Relaxed structures from a DFT study of CH2 on S's site in free-standing monolayer 2H-MoS2

They can include metastable forms and reference structures, such as a clean host or a free molecule. Learned potentials proposed many of the starting structures, and made any amorphous part.

A slab (CH2Mo36S71, charge -1, net moment 1 μB), relaxed in rev-vdW-DF2:
110
Lattice="19.0201 0 0 -9.5101 16.4719 0 0 0 19" pbc="T T F"
S -0.001 1.83 7.558
S 3.181 1.823 7.595
S 6.347 1.827 7.616
S 9.516 1.828 7.626
S 12.687 1.829 7.629
S 15.866 1.842 7.638
S -1.586 4.557 7.637
S 1.584 4.58 7.606
S 4.757 4.576 7.619
S 7.928 4.576 7.626
S 11.097 4.574 7.631
S 14.268 4.574 7.629
S -3.166 7.314 7.63
S 0.005 7.319 7.625
S 3.174 7.318 7.627
S 6.341 7.321 7.63
S 9.512 7.32 7.629
S 12.682 7.32 7.63
S -4.75 10.061 7.626
S -1.579 10.063 7.627
S 1.59 10.063 7.629
S 4.76 10.063 7.631
S 7.925 10.065 7.63
S 11.096 10.064 7.626
S -6.334 12.807 7.616
S -3.163 12.806 7.622
S 0.008 12.807 7.625
S 3.175 12.809 7.629
S 6.344 12.809 7.627
S 9.51 12.81 7.62
S -4.743 15.549 7.609
S -7.914 15.551 7.596
S -1.577 15.553 7.622
S 1.59 15.553 7.627
S 4.759 15.554 7.625
S 7.92 15.556 7.607
Mo 0.005 0.025 9.145
Mo 1.567 2.728 9.144
Mo 12.684 -0.001 9.194
Mo -1.525 2.713 9.201
Mo 4.755 2.739 9.174
Mo 7.925 2.742 9.188
Mo 11.1 2.741 9.194
Mo 14.262 2.751 9.198
Mo 0.009 5.484 9.184
Mo 3.164 5.48 9.185
Mo 6.34 5.488 9.19
Mo 9.511 5.49 9.194
Mo 12.684 5.488 9.197
Mo 15.845 5.488 9.198
Mo -4.749 8.233 9.194
Mo -1.582 8.233 9.193
Mo 1.592 8.231 9.193
Mo 4.755 8.233 9.197
Mo 7.929 8.234 9.196
Mo 11.096 8.235 9.194
Mo -6.338 10.983 9.188
Mo -3.165 10.979 9.19
Mo 0.004 10.979 9.193
Mo 3.176 10.978 9.196
Mo 6.343 10.982 9.197
Mo 9.513 10.982 9.191
Mo -7.92 13.73 9.174
Mo -4.751 13.726 9.181
Mo -1.578 13.722 9.189
Mo 1.589 13.724 9.193
Mo 4.763 13.724 9.193
Mo 7.93 13.737 9.186
Mo -6.333 16.468 9.165
Mo -3.167 16.469 9.181
Mo 0.004 16.468 9.191
Mo 6.35 16.468 9.185
C 0.142 1.75 10.43
S 3.151 1.829 10.725
S 6.333 1.826 10.747
S 15.853 1.819 10.75
S 1.572 4.528 10.743
S 4.751 4.563 10.748
S -6.34 12.819 10.748
S 9.518 12.821 10.748
S -7.933 15.575 10.725
S -4.757 15.558 10.742
S 7.958 15.591 10.744
S 9.51 1.827 10.756
S 12.682 1.826 10.761
S -1.573 4.58 10.751
S 7.923 4.571 10.756
S 11.095 4.572 10.76
S 14.267 4.575 10.767
S -3.166 7.32 10.76
S 0.007 7.312 10.755
S 3.169 7.307 10.758
S 6.34 7.315 10.76
S 9.513 7.319 10.761
S 12.682 7.322 10.76
S -4.752 10.067 10.756
S -1.581 10.065 10.758
S 1.588 10.061 10.759
S 4.759 10.064 10.763
S 7.93 10.069 10.76
S 11.098 10.07 10.756
S -3.169 12.812 10.752
S 0.004 12.809 10.758
S 3.175 12.811 10.76
S 6.352 12.819 10.759
S -1.585 15.556 10.752
S 1.588 15.554 10.758
S 4.766 15.556 10.756
H -0.788 2.288 10.882
H 0.522 1.528 11.442
